Relaxed structures from a DFT study of N on O's site next to Si on In's site in In2O3 (Ia-3); on the In site with 6 O at 2.13 to 2.23 Å

They can include metastable forms, forms that only their symmetry keeps from distorting, and reference structures, such as a clean host or a free molecule. Many lattices were held, and may come from another functional. Learned potentials proposed many of the starting structures, and made any amorphous part.

A supercell with the defect (63 In, 1 N, 95 O and 1 Si atoms), relaxed in r2SCAN:
160
Lattice="0 -10.157 -10.157 0 -10.157 10.157 -10.157 0 10.157" pbc="T T T"
In -2.191 -10.15 -7.584
O -0.962 -11.586 -6.357
O -1.388 -8.854 -5.989
In -2.504 -12.441 -5.082
In -5.04 -10.157 -5.075
O -1.658 -14.128 -4.316
O -3.596 -8.853 -4.075
O -3.977 -11.593 -3.728
O -0.985 -6.483 -3.734
O -0.995 -11.591 -3.384
In -2.179 -15.205 -2.554
Si -0.021 -12.724 -2.536
In -2.833 -10.228 -2.508
In -2.205 -5.077 -2.544
In -0.01 -17.795 -2.201
In -5.066 -12.709 -2.191
In 0.001 -7.603 -2.207
N -0.93 -13.719 -1.468
O -1.327 -9.216 -1.476
O -3.779 -14.291 -1.428
O -6.412 -11.134 -1.448
O -4.092 -8.744 -1.34
O -0.97 -3.661 -1.33
O -1.415 -16.595 -0.976
O -3.667 -11.502 -0.956
O -1.423 -6.434 -0.969
In 0 -15.168 -0.085
In -2.49 -13.053 -0.064
In -5.082 -15.234 0.008
In -7.623 -12.362 0.004
In -10.156 -10.161 0.016
In -5.083 -10.156 -0.004
In -0.015 -10.17 -0.03
In -2.547 -7.964 -0.002
In -5.071 -5.085 -0.007
In -0.003 -5.085 0.018
In -2.54 -2.876 0.003
O -3.654 -16.58 0.978
O -1.415 -11.485 0.959
O -6.503 -8.812 0.96
O -3.654 -6.419 0.964
O -1.428 -1.345 1.007
O -4.086 -13.805 1.332
O -6.051 -11.586 1.314
O -0.966 -8.728 1.311
O -4.114 -3.649 1.31
O -0.973 -18.897 1.363
O -1.329 -14.268 1.426
O -8.821 -11.136 1.441
O -3.738 -9.189 1.425
O -6.42 -6.045 1.42
O -1.34 -4.106 1.439
In -0.004 -12.699 2.182
In -5.08 -7.613 2.194
In -0.001 -2.542 2.22
In -2.874 -15.231 2.536
In -7.263 -10.152 2.533
In -2.188 -10.155 2.532
In -2.894 -5.083 2.538
In -5.06 -12.698 2.861
In -10.143 -7.608 2.867
In -0.008 -7.618 2.88
In -5.09 -2.54 2.871
O -8.802 -9.158 3.619
O -1.346 -6.075 3.611
O -1.346 -16.226 3.654
O -6.436 -14.248 3.677
O -0.95 -11.581 3.729
O -3.709 -11.127 3.656
O -6.04 -8.722 3.736
O -4.111 -6.51 3.741
O -6.444 -4.107 3.653
O -3.714 -0.982 3.677
O -4.11 -16.663 3.752
O -9.178 -13.798 3.801
O -6.434 -11.499 4.05
O -3.721 -3.732 4.045
O -3.665 -13.904 4.124
O -1.414 -8.823 4.102
O -8.735 -6.406 4.094
In -2.533 -17.444 5.084
In -5.11 -15.237 5.078
In -0.003 -15.232 5.07
In -7.646 -12.942 5.086
In -2.536 -12.354 5.072
In -10.08 -10.199 5.088
In -5.07 -10.147 5.069
In -7.61 -7.945 5.068
In -2.528 -7.271 5.081
In -5.074 -5.077 5.079
In -0.063 -5.036 5.079
In -7.619 -2.884 5.073
O -8.475 -11.247 5.893
O -1.425 -13.892 6.048
O -3.628 -8.833 6.046
O -6.513 -6.393 6.047
O -6.553 -16.545 6.075
O -6.171 -13.807 6.43
O -4.132 -11.601 6.418
O -9.203 -8.684 6.409
O -0.929 -6.536 6.404
O -6.034 -3.628 6.415
O -6.39 -19.341 6.501
O -3.763 -16.212 6.501
O -1.346 -11.133 6.501
O -6.383 -9.139 6.506
O -3.738 -6.072 6.511
O -8.816 -4.115 6.506
O -9.119 -13.774 6.768
In -5.075 -17.776 7.293
In 0 -12.7 7.28
In -5.061 -7.603 7.281
In -7.322 -15.179 7.639
In -2.884 -10.162 7.618
In -7.935 -10.131 7.579
In -7.275 -5.078 7.621
In -5.096 -12.691 7.958
O -9.248 -11.716 8.638
O -8.807 -16.202 8.669
O -3.745 -14.259 8.707
O -1.341 -9.214 8.748
O -8.82 -6.061 8.748
O -6.051 -16.647 8.816
O -6.457 -11.119 8.751
O -4.106 -8.735 8.824
O -6.059 -6.511 8.826
O -9.188 -1.427 8.825
O -8.735 -18.971 9.19
O -6.492 -13.886 9.193
O -3.668 -11.499 9.188
O -8.736 -8.866 9.174
O -6.528 -3.745 9.19
In -7.608 -12.357 10.149
In -7.623 -17.423 10.151
In -5.074 -10.149 10.163
In -2.532 -7.956 10.163
In -7.62 -7.287 10.159
O -8.715 -13.874 11.122
O -6.503 -8.813 11.131
O -8.739 -3.743 11.165
O -9.204 -16.627 11.452
O -6.048 -11.571 11.504
O -8.807 -11.114 11.504
O -9.175 -6.51 11.512
O -3.734 -9.191 11.597
O -6.42 -6.046 11.595
In -5.073 -7.613 12.361
In -7.97 -15.229 12.68
In -7.273 -10.151 12.695
In -7.954 -5.081 12.725
O -8.809 -9.177 13.799
O -9.2 -13.803 13.89
O -6.04 -8.726 13.907
O -6.491 -11.484 14.277
O -8.756 -6.383 14.316
In -10.155 -10.161 15.234
In -7.62 -7.953 15.243
O -8.733 -11.505 16.207
O -9.17 -8.756 16.577
In -7.952 -10.161 17.773
